Relaxed structures from a DFT study of Zr at the Σ5 (001) twist grain boundary in fcc Rh

They can include metastable forms and reference structures, such as a clean host or a free molecule. Learned potentials proposed many of the starting structures, and made any amorphous part.

A periodic cell (Rh107Zr), relaxed in r2SCAN:
108
Lattice="11.4019 0 0 0 11.4019 0 0 0 11.4019" pbc="T T T"
Rh 3.812 0.001 0.001
Zr 7.601 0 0.001
Rh 1.9 1.9 0
Rh 5.677 1.925 -0.001
Rh 9.526 1.924 0
Rh 0.026 3.827 0
Rh 3.773 3.828 0
Rh 7.601 3.789 0.001
Rh 1.9 5.701 0
Rh 5.702 5.7 0
Rh 9.5 5.701 0
Rh 0.026 7.574 0.001
Rh 3.773 7.574 0
Rh 7.6 7.613 0
Rh 1.9 9.501 0
Rh 5.677 9.478 0
Rh 9.525 9.478 0.001
Rh 11.391 11.401 -0.001
Rh 1.899 0 1.9
Rh 5.677 0 1.924
Rh 9.526 0 1.923
Rh 0.003 1.903 1.904
Rh 3.797 1.903 1.903
Rh 7.601 1.924 1.924
Rh 1.9 3.8 1.907
Rh 5.697 3.804 1.903
Rh 9.504 3.804 1.903
Rh -0.001 5.7 1.907
Rh 3.801 5.7 1.907
Rh 7.601 5.701 1.899
Rh 1.899 7.601 1.907
Rh 5.698 7.598 1.903
Rh 9.504 7.598 1.904
Rh 0.003 9.499 1.903
Rh 3.797 9.498 1.904
Rh 7.601 9.477 1.924
Rh 0.026 0 3.827
Rh 3.774 0 3.827
Rh 7.6 0 3.789
Rh 1.9 1.906 3.801
Rh 5.697 1.903 3.805
Rh 9.504 1.902 3.804
Rh 3.8 3.8 3.801
Rh 7.6 3.827 3.827
Rh 11.401 3.8 3.8
Rh 1.899 5.7 3.804
Rh 5.694 5.701 3.8
Rh 9.508 5.7 3.801
Rh -0.001 7.601 3.801
Rh 3.8 7.601 3.8
Rh 7.601 7.574 3.828
Rh 1.9 9.495 3.801
Rh 5.698 9.498 3.804
Rh 9.504 9.5 3.804
Rh 1.9 0 5.701
Rh 5.702 -0.001 5.701
Rh 9.5 0 5.701
Rh -0.001 1.907 5.702
Rh 3.8 1.906 5.701
Rh 7.601 1.899 5.701
Rh 1.899 3.803 5.701
Rh 5.694 3.8 5.701
Rh 9.508 3.8 5.7
Rh 0.002 5.7 5.701
Rh 3.797 5.701 5.701
Rh 7.601 5.701 5.701
Rh 1.9 7.598 5.701
Rh 5.694 7.601 5.702
Rh 9.508 7.602 5.701
Rh 0 9.495 5.701
Rh 3.8 9.495 5.701
Rh 7.601 9.502 5.701
Rh 0.025 0 7.575
Rh 3.774 -0.001 7.575
Rh 7.601 0 7.613
Rh 1.9 1.907 7.601
Rh 5.698 1.902 7.598
Rh 9.504 1.903 7.598
Rh -0.001 3.8 7.602
Rh 3.801 3.8 7.601
Rh 7.6 3.827 7.575
Rh 1.9 5.701 7.598
Rh 5.694 5.701 7.601
Rh 9.507 5.7 7.602
Rh -0.001 7.601 7.601
Rh 3.801 7.602 7.602
Rh 7.601 7.574 7.574
Rh 1.9 9.495 7.601
Rh 5.698 9.499 7.598
Rh 9.504 9.498 7.598
Rh 1.901 -0.001 9.503
Rh 5.676 0.001 9.478
Rh 9.525 0 9.479
Rh 0.004 1.903 9.498
Rh 3.796 1.902 9.499
Rh 7.6 1.925 9.478
Rh 1.9 3.8 9.495
Rh 5.697 3.804 9.498
Rh 9.504 3.804 9.499
Rh 3.8 5.701 9.495
Rh 7.6 5.7 9.503
Rh 11.4 5.701 9.495
Rh 1.9 7.601 9.495
Rh 5.697 7.598 9.499
Rh 9.504 7.598 9.499
Rh 0.003 9.498 9.499
Rh 3.797 9.498 9.499
Rh 7.601 9.478 9.479

A periodic cell (Rh108Zr), relaxed in r2SCAN:
109
Lattice="11.4019 0 0 0 11.4019 0 0 0 11.4019" pbc="T T T"
Zr 1.901 1.831 0.001
Rh 5.703 1.831 0
Rh 9.5 1.832 0.002
Rh 3.897 3.704 -0.001
Rh 7.602 3.715 0.001
Rh 11.308 3.707 0.001
Rh 1.902 5.205 0.001
Rh 5.778 5.597 0
Rh 9.424 5.597 0
Rh 1.901 7.532 0.002
Rh 4.217 7.532 0.001
Rh 7.602 7.532 0.001
Rh 10.986 7.533 0
Rh 5.779 9.467 0.001
Rh 9.425 9.468 0.001
Rh 1.9 9.858 0
Rh 7.602 11.35 0
Rh 3.896 11.358 0
Rh 11.308 11.36 0.002
Rh 3.837 1.831 1.936
Rh 7.602 1.831 1.903
Rh 11.368 1.831 1.936
Rh 5.717 3.722 1.915
Rh 9.486 3.723 1.916
Rh 0.013 5.648 1.89
Rh 3.791 5.648 1.891
Rh 7.602 5.612 1.926
Rh 0.01 9.416 1.89
Rh 3.79 9.418 1.89
Rh 7.602 9.452 1.927
Rh 5.718 11.342 1.915
Rh 9.487 11.342 1.917
Rh 1.901 3.705 1.996
Rh 5.748 7.532 1.969
Rh 9.457 7.531 1.969
Rh 1.901 11.358 1.996
Rh 1.901 7.533 2.317
Rh 1.9 1.831 3.803
Rh 5.734 1.831 3.834
Rh 9.47 1.832 3.834
Rh 3.815 3.722 3.818
Rh 7.602 3.733 3.806
Rh 11.387 3.723 3.817
Rh 5.713 5.62 3.812
Rh 9.491 5.62 3.813
Rh 3.869 7.531 3.848
Rh 7.602 7.532 3.815
Rh 11.334 7.533 3.849
Rh 5.712 9.445 3.812
Rh 9.491 9.445 3.813
Rh 3.816 11.343 3.818
Rh 7.602 11.331 3.806
Rh 11.387 11.342 3.818
Rh 1.9 5.597 3.878
Rh 1.901 9.467 3.879
Rh 3.804 1.831 5.702
Rh 7.602 1.831 5.702
Rh 11.4 1.832 5.701
Rh 1.901 3.715 5.702
Rh 5.706 3.734 5.702
Rh 9.497 3.733 5.701
Rh 3.827 5.612 5.702
Rh 7.601 5.636 5.701
Rh 11.377 5.613 5.702
Rh 1.901 7.532 5.702
Rh 5.715 7.533 5.702
Rh 9.488 7.532 5.702
Rh 7.602 9.429 5.702
Rh 3.827 9.451 5.701
Rh 11.377 9.452 5.702
Rh 5.706 11.331 5.702
Rh 9.497 11.331 5.701
Rh 1.901 11.35 5.702
Rh 1.9 5.598 7.524
Rh 1.901 9.467 7.526
Rh 1.901 1.832 7.6
Rh 5.734 1.831 7.569
Rh 9.47 1.832 7.569
Rh 3.816 3.723 7.585
Rh 7.602 3.733 7.597
Rh 11.388 3.722 7.585
Rh 5.713 5.62 7.59
Rh 9.491 5.62 7.591
Rh 3.869 7.532 7.555
Rh 7.602 7.532 7.588
Rh 11.335 7.533 7.556
Rh 5.713 9.445 7.59
Rh 9.491 9.445 7.591
Rh 3.817 11.342 7.586
Rh 7.602 11.332 7.597
Rh 11.388 11.343 7.585
Rh 1.901 7.532 9.087
Rh 1.901 3.707 9.407
Rh 5.747 7.533 9.434
Rh 9.455 7.533 9.434
Rh 1.901 11.359 9.407
Rh 3.836 1.832 9.467
Rh 7.602 1.832 9.501
Rh 11.366 1.832 9.467
Rh 5.717 3.723 9.486
Rh 9.486 3.723 9.488
Rh 0.012 5.646 9.513
Rh 3.791 5.648 9.513
Rh 7.602 5.613 9.476
Rh 0.01 9.417 9.512
Rh 3.789 9.417 9.513
Rh 7.601 9.452 9.477
Rh 5.718 11.342 9.487
Rh 9.486 11.343 9.488

A periodic cell (Rh149Zr), relaxed in r2SCAN with the first 20 atoms held:
150
Lattice="6.0093 6.0093 0 -6.0093 6.0093 0 -1.7949 2.9904 29.013" pbc="T T T"
Rh 1.199 3.612 0.053
Rh 1.199 9.621 0.053
Rh -1.803 6.61 1.849
Rh 4.206 6.611 1.849
Rh 0.623 1.818 2.097
Rh -0.586 4.186 2.097
Rh -4.228 5.393 2.096
Rh 1.781 5.392 2.096
Rh 0.623 7.827 2.097
Rh -3.02 9.035 2.098
Rh 2.989 9.035 2.098
Rh -0.586 10.195 2.097
Rh -1.814 4.178 28.816
Rh -4.18 5.386 28.814
Rh -3.021 7.82 28.818
Rh 2.988 7.82 28.818
Rh -5.389 9.029 28.817
Rh 0.62 9.029 28.817
Rh -1.814 10.187 28.816
Rh -4.18 11.394 28.814
Rh -1.206 2.391 3.908
Rh 1.203 3.605 3.949
Rh -2.4 4.822 3.912
Rh 3.609 4.822 3.911
Rh -0.013 6.012 3.911
Rh -3.594 7.206 3.911
Rh 2.414 7.207 3.911
Rh -1.206 8.401 3.91
Rh 1.203 9.616 3.949
Rh -0.013 12.021 3.912
Rh 0.6 1.794 5.819
Rh -0.607 4.209 5.819
Rh -4.204 5.416 5.822
Rh 1.805 5.416 5.822
Rh -1.802 6.61 5.821
Rh 4.205 6.61 5.82
Rh 0.6 7.806 5.821
Rh -2.997 9.011 5.82
Rh 3.012 9.014 5.818
Rh -0.609 10.218 5.82
Rh -1.196 2.404 7.707
Rh 1.196 3.605 7.721
Rh -2.409 4.803 7.716
Rh 0 6.01 7.718
Rh -3.599 7.217 7.718
Rh 2.41 7.219 7.718
Rh -1.195 8.413 7.715
Rh 1.195 9.616 7.721
Rh -2.41 10.812 7.717
Rh -0.002 12.019 7.718
Rh -0.599 4.214 9.613
Rh -4.207 5.41 9.614
Rh 1.803 5.41 9.614
Rh -1.806 6.603 9.613
Rh 4.204 6.605 9.608
Rh -5.402 7.81 9.613
Rh 0.609 7.81 9.618
Rh -3.012 9.018 9.618
Rh 2.998 9.018 9.613
Rh -0.6 10.225 9.618
Rh -1.203 2.404 11.493
Rh 1.183 3.624 11.512
Rh -2.42 4.79 11.51
Rh 0.015 6.004 11.527
Rh -3.613 7.196 11.526
Rh 2.423 7.193 11.509
Rh -1.203 8.413 11.493
Rh 1.21 9.631 11.53
Rh -2.416 10.826 11.527
Rh 0.017 12.04 11.511
Rh -1.794 6.619 13.323
Rh 0.593 7.823 13.323
Rh -2.996 9.006 13.321
Rh -0.611 10.209 13.325
Rh -0.622 4.192 13.354
Rh 4.225 6.628 13.355
Rh -5.424 7.835 13.356
Rh 3.021 8.994 13.354
Rh -4.206 5.409 13.606
Rh 1.803 5.408 13.606
Rh -1.198 2.396 15.415
Zr -1.198 8.407 15.411
Rh -0.026 4.856 15.655
Rh -2.435 5.945 15.654
Rh -4.747 7.23 15.651
Rh 1.264 7.169 15.652
Rh -3.661 9.643 15.653
Rh 2.351 9.58 15.654
Rh 0.041 10.866 15.656
Rh -2.368 11.954 15.653
Rh -1.806 4.182 17.485
Rh -4.202 5.401 17.524
Rh 1.807 5.401 17.522
Rh -0.597 6.612 17.499
Rh -2.992 7.806 17.501
Rh 3.025 7.798 17.484
Rh -5.419 9.013 17.484
Rh 0.597 9.005 17.502
Rh -1.798 10.198 17.5
Rh -0.59 12.628 17.484
Rh -1.196 2.396 19.406
Rh 0.006 4.778 19.414
Rh -2.389 6.004 19.401
Rh -4.826 7.201 19.416
Rh 1.203 7.212 19.401
Rh -1.196 8.405 19.4
Rh -3.598 9.597 19.399
Rh 2.431 9.609 19.414
Rh -0.007 10.808 19.401
Rh -2.402 12.034 19.414
Rh -1.802 4.199 21.302
Rh -4.202 5.401 21.301
Rh 1.807 5.402 21.299
Rh -0.589 6.603 21.299
Rh -3 7.797 21.295
Rh 3.009 7.8 21.301
Rh -5.404 9.01 21.301
Rh 0.604 9.013 21.295
Rh -1.805 10.209 21.295
Rh -0.592 12.612 21.306
Rh 0.009 4.801 23.197
Rh -2.398 5.996 23.198
Rh -4.803 7.211 23.197
Rh 1.205 7.21 23.197
Rh -7.213 8.405 23.199
Rh -1.204 8.405 23.191
Rh -3.601 9.607 23.194
Rh 2.407 9.605 23.195
Rh 0.01 10.809 23.197
Rh -2.397 12.005 23.197
Rh -1.791 4.2 25.094
Rh -4.204 5.409 25.095
Rh -0.598 6.603 25.089
Rh -2.999 7.799 25.089
Rh 3.011 7.796 25.092
Rh -5.413 9.006 25.093
Rh 0.597 9.003 25.091
Rh -1.789 10.21 25.092
Rh -4.205 11.418 25.095
Rh -0.597 12.613 25.091
Rh 0 4.814 27.003
Rh -2.387 6.007 27.002
Rh -4.816 7.2 27.002
Rh 1.192 7.199 27.003
Rh -7.203 8.392 27.005
Rh -1.194 8.392 27.002
Rh -3.601 9.607 26.965
Rh 2.408 9.606 26.965
Rh 0.001 10.823 27.003
Rh -2.386 12.015 27.002

A periodic cell (Rh149Zr), relaxed in r2SCAN with the first 20 atoms held:
150
Lattice="6.0093 6.0093 0 -6.0093 6.0093 0 -1.7949 2.9904 29.013" pbc="T T T"
Rh 1.199 3.612 0.053
Rh 1.199 9.621 0.053
Rh -1.803 6.61 1.849
Rh 4.206 6.611 1.849
Rh 0.623 1.818 2.097
Rh -0.586 4.186 2.097
Rh -4.228 5.393 2.096
Rh 1.781 5.392 2.096
Rh 0.623 7.827 2.097
Rh -3.02 9.035 2.098
Rh 2.989 9.035 2.098
Rh -0.586 10.195 2.097
Rh -1.814 4.178 28.816
Rh -4.18 5.386 28.814
Rh -3.021 7.82 28.818
Rh 2.988 7.82 28.818
Rh -5.389 9.029 28.817
Rh 0.62 9.029 28.817
Rh -1.814 10.187 28.816
Rh -4.18 11.394 28.814
Rh -1.206 2.391 3.907
Rh -2.4 4.82 3.912
Rh 3.609 4.823 3.913
Rh -0.013 6.012 3.913
Rh -3.593 7.206 3.911
Rh 2.414 7.207 3.913
Rh -1.206 8.4 3.907
Rh 1.202 9.616 3.949
Rh -0.013 12.024 3.912
Rh 1.204 3.606 3.95
Rh 0.601 1.797 5.821
Rh -0.608 4.21 5.821
Rh -4.205 5.416 5.819
Rh 1.805 5.417 5.826
Rh -1.802 6.609 5.822
Rh 4.207 6.61 5.822
Rh 0.6 7.805 5.821
Rh -2.997 9.013 5.82
Rh 3.011 9.011 5.82
Rh -0.61 10.219 5.82
Rh -1.196 2.404 7.715
Rh 1.194 3.607 7.724
Rh -2.41 4.804 7.714
Rh -0.001 6.011 7.721
Rh -3.601 7.218 7.715
Rh 2.411 7.218 7.721
Rh -1.196 8.414 7.716
Rh 1.197 9.616 7.718
Rh -2.411 10.811 7.721
Rh -0.001 12.018 7.715
Rh -0.6 4.218 9.619
Rh -4.207 5.411 9.615
Rh 1.802 5.411 9.62
Rh -1.826 6.614 9.599
Rh 4.204 6.602 9.614
Rh -5.412 7.791 9.605
Rh 0.61 7.811 9.619
Rh -3.015 9.018 9.619
Rh 3.007 9.039 9.605
Rh -0.579 10.215 9.604
Rh -1.204 2.405 11.493
Rh 1.203 3.616 11.518
Rh -2.417 4.804 11.532
Rh 0.009 6.011 11.517
Rh -3.599 7.196 11.532
Rh 2.402 7.202 11.517
Rh -1.204 8.414 11.494
Rh 1.195 9.632 11.535
Rh -2.411 10.821 11.515
Rh 0.015 12.028 11.533
Rh -0.659 4.174 13.364
Rh -1.749 6.584 13.364
Rh 4.261 6.647 13.363
Rh -5.381 7.871 13.365
Rh 0.565 7.873 13.365
Rh -2.968 8.959 13.362
Rh 2.977 8.96 13.361
Rh -0.657 10.248 13.365
Rh -4.206 5.409 13.601
Zr 1.802 5.409 13.607
Rh -1.197 2.395 15.41
Rh -1.198 8.403 15.41
Rh 0.013 4.808 15.697
Rh -2.413 5.978 15.664
Rh -4.78 7.185 15.659
Rh 1.217 7.194 15.692
Rh -3.611 9.613 15.694
Rh 2.386 9.621 15.662
Rh 0.022 10.828 15.665
Rh -2.405 12 15.694
Rh -1.818 4.178 17.506
Rh -4.201 5.399 17.523
Rh 1.808 5.399 17.523
Rh -0.603 6.616 17.489
Rh -2.982 7.785 17.506
Rh 3.025 7.811 17.49
Rh -5.417 8.996 17.49
Rh 0.589 9.023 17.508
Rh -1.791 10.191 17.488
Rh -0.576 12.628 17.505
Rh -1.195 2.394 19.406
Rh -0.004 4.797 19.4
Rh -2.392 6.003 19.404
Rh -4.805 7.207 19.407
Rh 1.204 7.21 19.402
Rh -1.196 8.404 19.406
Rh -3.598 9.598 19.401
Rh 2.412 9.599 19.405
Rh -0.003 10.806 19.404
Rh -2.39 12.013 19.4
Rh -1.802 4.2 21.298
Rh -4.202 5.4 21.308
Rh 1.808 5.4 21.299
Rh -0.59 6.602 21.302
Rh -3.001 7.798 21.298
Rh 3.01 7.797 21.298
Rh -5.404 9.011 21.297
Rh 0.607 9.01 21.298
Rh -1.804 10.207 21.298
Rh -0.591 12.61 21.303
Rh 0.011 4.8 23.197
Rh -2.398 5.997 23.198
Rh -4.805 7.209 23.198
Rh 1.207 7.209 23.197
Rh -7.213 8.405 23.196
Rh -1.203 8.404 23.196
Rh -3.602 9.606 23.194
Rh 2.41 9.606 23.196
Rh 0.01 10.807 23.198
Rh -2.398 12.004 23.197
Rh -1.789 4.2 25.092
Rh -4.204 5.408 25.093
Rh -0.597 6.603 25.09
Rh -2.999 7.797 25.091
Rh 3.011 7.797 25.091
Rh -5.412 9.004 25.093
Rh 0.598 9.003 25.093
Rh -1.789 10.209 25.093
Rh -4.204 11.418 25.092
Rh -0.598 12.611 25.09
Rh 0.001 4.814 27.003
Rh -2.386 6.006 27.002
Rh -4.816 7.2 27.002
Rh 1.193 7.2 27.003
Rh -7.203 8.392 27.003
Rh -1.194 8.392 27.003
Rh -3.602 9.607 26.965
Rh 2.408 9.607 26.965
Rh 0.001 10.824 27.003
Rh -2.386 12.015 27.002

A periodic cell (Rh149Zr), relaxed in r2SCAN with the first 20 atoms held:
150
Lattice="6.0093 6.0093 0 -6.0093 6.0093 0 -1.7949 2.9904 29.013" pbc="T T T"
Rh 1.199 3.612 0.053
Rh 1.199 9.621 0.053
Rh -1.803 6.61 1.849
Rh 4.206 6.611 1.849
Rh 0.623 1.818 2.097
Rh -0.586 4.186 2.097
Rh -4.228 5.393 2.096
Rh 1.781 5.392 2.096
Rh 0.623 7.827 2.097
Rh -3.02 9.035 2.098
Rh 2.989 9.035 2.098
Rh -0.586 10.195 2.097
Rh -1.814 4.178 28.816
Rh -4.18 5.386 28.814
Rh -3.021 7.82 28.818
Rh 2.988 7.82 28.818
Rh -5.389 9.029 28.817
Rh 0.62 9.029 28.817
Rh -1.814 10.187 28.816
Rh -4.18 11.394 28.814
Rh -1.208 2.398 3.909
Rh 1.201 3.614 3.949
Rh -2.401 4.829 3.911
Rh 3.608 4.829 3.912
Rh -0.014 6.019 3.912
Rh -3.596 7.214 3.911
Rh 2.413 7.213 3.912
Rh -1.207 8.408 3.909
Rh 1.202 9.623 3.949
Rh -0.015 12.029 3.912
Rh 0.595 1.809 5.82
Rh -0.611 4.222 5.818
Rh -4.208 5.431 5.824
Rh 1.802 5.431 5.825
Rh -1.805 6.624 5.819
Rh 4.204 6.624 5.822
Rh 0.597 7.821 5.819
Rh -3.001 9.026 5.82
Rh 3.009 9.026 5.819
Rh -0.613 10.233 5.82
Rh -1.201 2.425 7.716
Rh 1.192 3.628 7.719
Rh -2.415 4.825 7.713
Rh -0.007 6.031 7.716
Rh -3.604 7.237 7.715
Rh 2.405 7.238 7.72
Rh -1.203 8.435 7.712
Rh 1.191 9.637 7.72
Rh -2.416 10.833 7.719
Rh -0.005 12.039 7.72
Rh -0.606 4.248 9.61
Rh -4.208 5.439 9.615
Rh 1.791 5.439 9.613
Rh -1.814 6.634 9.612
Rh 4.2 6.633 9.615
Rh -5.402 7.837 9.615
Rh 0.59 7.841 9.611
Rh -3.02 9.04 9.616
Rh 2.99 9.047 9.614
Rh -0.605 10.251 9.618
Rh -1.193 2.478 11.464
Rh 1.194 3.651 11.532
Rh -2.427 4.85 11.538
Rh -0.016 6.048 11.521
Rh -3.612 7.231 11.537
Rh 2.368 7.238 11.505
Rh -1.209 8.45 11.498
Rh 1.201 9.654 11.531
Rh -2.428 10.848 11.512
Rh 0.035 12.045 11.514
Rh 4.216 6.68 13.236
Rh -2.987 9.046 13.341
Rh 3.014 9.014 13.338
Rh -0.64 4.222 13.362
Rh -1.794 6.667 13.367
Rh -5.423 7.872 13.371
Rh 0.572 7.873 13.364
Rh -0.64 10.262 13.354
Rh 1.767 5.439 13.549
Rh -4.213 5.424 13.594
Rh -1.17 2.391 15.414
Rh -1.252 8.429 15.41
Zr -2.371 11.901 15.513
Rh 0.045 4.825 15.662
Rh -2.406 5.94 15.654
Rh -4.813 7.095 15.651
Rh 1.189 7.167 15.66
Rh -3.68 9.533 15.658
Rh 2.443 9.548 15.667
Rh 0.101 10.739 15.681
Rh -1.779 4.146 17.485
Rh -4.18 5.346 17.537
Rh 1.814 5.364 17.529
Rh -0.597 6.587 17.491
Rh -2.995 7.765 17.48
Rh 3.04 7.765 17.484
Rh -5.422 8.961 17.493
Rh 0.613 8.959 17.503
Rh -1.79 10.137 17.5
Rh -0.586 12.575 17.501
Rh -1.193 2.354 19.402
Rh -0.015 4.755 19.414
Rh -2.379 5.971 19.405
Rh -4.775 7.182 19.417
Rh 1.221 7.17 19.401
Rh -1.179 8.345 19.42
Rh -3.59 9.567 19.393
Rh 2.412 9.586 19.427
Rh -0.003 10.774 19.4
Rh -2.384 11.979 19.39
Rh -1.791 4.171 21.301
Rh -4.196 5.371 21.301
Rh 1.816 5.371 21.299
Rh -0.582 6.577 21.303
Rh -2.997 7.772 21.3
Rh 3.015 7.77 21.297
Rh -5.398 8.984 21.298
Rh 0.61 8.983 21.3
Rh -1.796 10.18 21.296
Rh -0.586 12.585 21.299
Rh 0.017 4.781 23.198
Rh -2.393 5.975 23.202
Rh -4.799 7.185 23.195
Rh 1.21 7.188 23.199
Rh -7.207 8.384 23.194
Rh -1.201 8.385 23.194
Rh -3.597 9.585 23.196
Rh 2.415 9.584 23.195
Rh 0.014 10.788 23.198
Rh -2.395 11.984 23.198
Rh -1.785 4.186 25.093
Rh -4.201 5.393 25.093
Rh -0.595 6.59 25.091
Rh -2.998 7.782 25.092
Rh 3.016 7.783 25.091
Rh -5.409 8.989 25.097
Rh 0.6 8.989 25.096
Rh -1.788 10.194 25.092
Rh -4.202 11.405 25.092
Rh -0.594 12.596 25.088
Rh 0.002 4.807 27.003
Rh -2.385 5.999 27.003
Rh -4.815 7.192 27.003
Rh 1.194 7.193 27.002
Rh -7.202 8.383 27.005
Rh -1.193 8.385 27.003
Rh -3.599 9.601 26.965
Rh 2.411 9.6 26.964
Rh 0.003 10.815 27.003
Rh -2.385 12.008 27.001

A periodic cell (Rh149Zr), relaxed in r2SCAN with the first 20 atoms held:
150
Lattice="6.0093 6.0093 0 -6.0093 6.0093 0 -1.7949 2.9904 29.013" pbc="T T T"
Rh 1.199 3.612 0.053
Rh 1.199 9.621 0.053
Rh -1.803 6.61 1.849
Rh 4.206 6.611 1.849
Rh 0.623 1.818 2.097
Rh -0.586 4.186 2.097
Rh -4.228 5.393 2.096
Rh 1.781 5.392 2.096
Rh 0.623 7.827 2.097
Rh -3.02 9.035 2.098
Rh 2.989 9.035 2.098
Rh -0.586 10.195 2.097
Rh -1.814 4.178 28.816
Rh -4.18 5.386 28.814
Rh -3.021 7.82 28.818
Rh 2.988 7.82 28.818
Rh -5.389 9.029 28.817
Rh 0.62 9.029 28.817
Rh -1.814 10.187 28.816
Rh -4.18 11.394 28.814
Rh -1.213 2.389 3.909
Rh 1.196 3.606 3.949
Rh -2.407 4.821 3.911
Rh 3.602 4.82 3.911
Rh -0.02 6.012 3.912
Rh -3.602 7.205 3.912
Rh 2.407 7.205 3.913
Rh -1.212 8.398 3.909
Rh 1.197 9.614 3.949
Rh -0.021 12.021 3.911
Rh 0.586 1.794 5.818
Rh -0.624 4.207 5.818
Rh -4.219 5.413 5.824
Rh 1.79 5.414 5.825
Rh -1.816 6.607 5.821
Rh 4.193 6.606 5.822
Rh 0.586 7.802 5.821
Rh -3.01 9.01 5.819
Rh 2.998 9.008 5.819
Rh -0.621 10.214 5.818
Rh -1.217 2.398 7.712
Rh 1.175 3.601 7.719
Rh -2.431 4.799 7.716
Rh -0.021 6.005 7.719
Rh -3.621 7.214 7.715
Rh 2.39 7.214 7.72
Rh -1.216 8.409 7.716
Rh 1.176 9.612 7.723
Rh -2.431 10.809 7.715
Rh -0.019 12.015 7.715
Rh -0.63 4.199 9.611
Rh -4.235 5.41 9.616
Rh 1.774 5.4 9.613
Rh -1.834 6.597 9.608
Rh 4.182 6.597 9.611
Rh -5.431 7.803 9.616
Rh 0.579 7.808 9.62
Rh -3.045 9.013 9.61
Rh 2.97 9.014 9.619
Rh -0.626 10.225 9.616
Rh -1.239 2.4 11.498
Rh 1.166 3.591 11.521
Rh -2.44 4.81 11.529
Rh -0.026 5.978 11.505
Rh -3.645 7.187 11.537
Rh 2.374 7.187 11.512
Rh -1.277 8.425 11.464
Rh 1.179 9.654 11.517
Rh -2.445 10.813 11.529
Rh -0.02 12.017 11.537
Rh 0.533 7.827 13.237
Rh -1.801 6.62 13.341
Rh 4.175 6.63 13.342
Rh -0.658 4.181 13.361
Rh -5.462 7.828 13.368
Rh -3.016 8.978 13.36
Rh 2.962 8.978 13.354
Rh -0.659 10.205 13.37
Rh 1.773 5.371 13.549
Rh -4.221 5.402 13.596
Rh -1.221 2.345 15.412
Rh -1.195 8.431 15.409
Zr 1.314 7.228 15.511
Rh 0.036 4.783 15.666
Rh -2.342 6.033 15.667
Rh -4.744 7.192 15.651
Rh -3.633 9.647 15.658
Rh 2.475 9.699 15.679
Rh 0.113 10.796 15.657
Rh -2.322 11.932 15.657
Rh -1.754 4.203 17.504
Rh -4.149 5.42 17.537
Rh 1.843 5.406 17.527
Rh -0.558 6.633 17.483
Rh -2.95 7.824 17.485
Rh 3.078 7.812 17.501
Rh -5.388 9.003 17.492
Rh 0.641 9.013 17.502
Rh -1.756 10.186 17.491
Rh -0.558 12.615 17.481
Rh -1.138 2.411 19.421
Rh 0.035 4.813 19.399
Rh -2.38 6.004 19.427
Rh -4.773 7.22 19.407
Rh 1.238 7.216 19.392
Rh -1.155 8.405 19.401
Rh -3.556 9.587 19.413
Rh 2.442 9.601 19.402
Rh 0.021 10.834 19.415
Rh -2.362 12.02 19.392
Rh -1.775 4.203 21.301
Rh -4.172 5.406 21.301
Rh 1.837 5.408 21.299
Rh -0.563 6.608 21.3
Rh -2.972 7.809 21.301
Rh 3.037 7.804 21.296
Rh -5.379 9.018 21.299
Rh 0.631 9.015 21.296
Rh -1.777 10.214 21.298
Rh -0.566 12.614 21.304
Rh 0.031 4.803 23.2
Rh -2.377 6.002 23.198
Rh -4.784 7.214 23.202
Rh 1.226 7.213 23.198
Rh -7.194 8.407 23.194
Rh -1.183 8.41 23.194
Rh -3.583 9.612 23.196
Rh 2.428 9.61 23.196
Rh 0.034 10.812 23.195
Rh -2.377 12.009 23.198
Rh -1.775 4.203 25.097
Rh -4.188 5.412 25.093
Rh -0.584 6.608 25.09
Rh -2.985 7.802 25.091
Rh 3.026 7.799 25.09
Rh -5.4 9.006 25.094
Rh 0.613 9.007 25.091
Rh -1.776 10.212 25.098
Rh -4.191 11.42 25.093
Rh -0.583 12.613 25.09
Rh 0.007 4.816 27.004
Rh -2.379 6.009 27.002
Rh -4.809 7.201 27.003
Rh 1.201 7.201 27.001
Rh -7.197 8.392 27.004
Rh -1.187 8.393 27.004
Rh -3.595 9.609 26.965
Rh 2.415 9.608 26.965
Rh 0.009 10.824 27.003
Rh -2.379 12.017 27.002
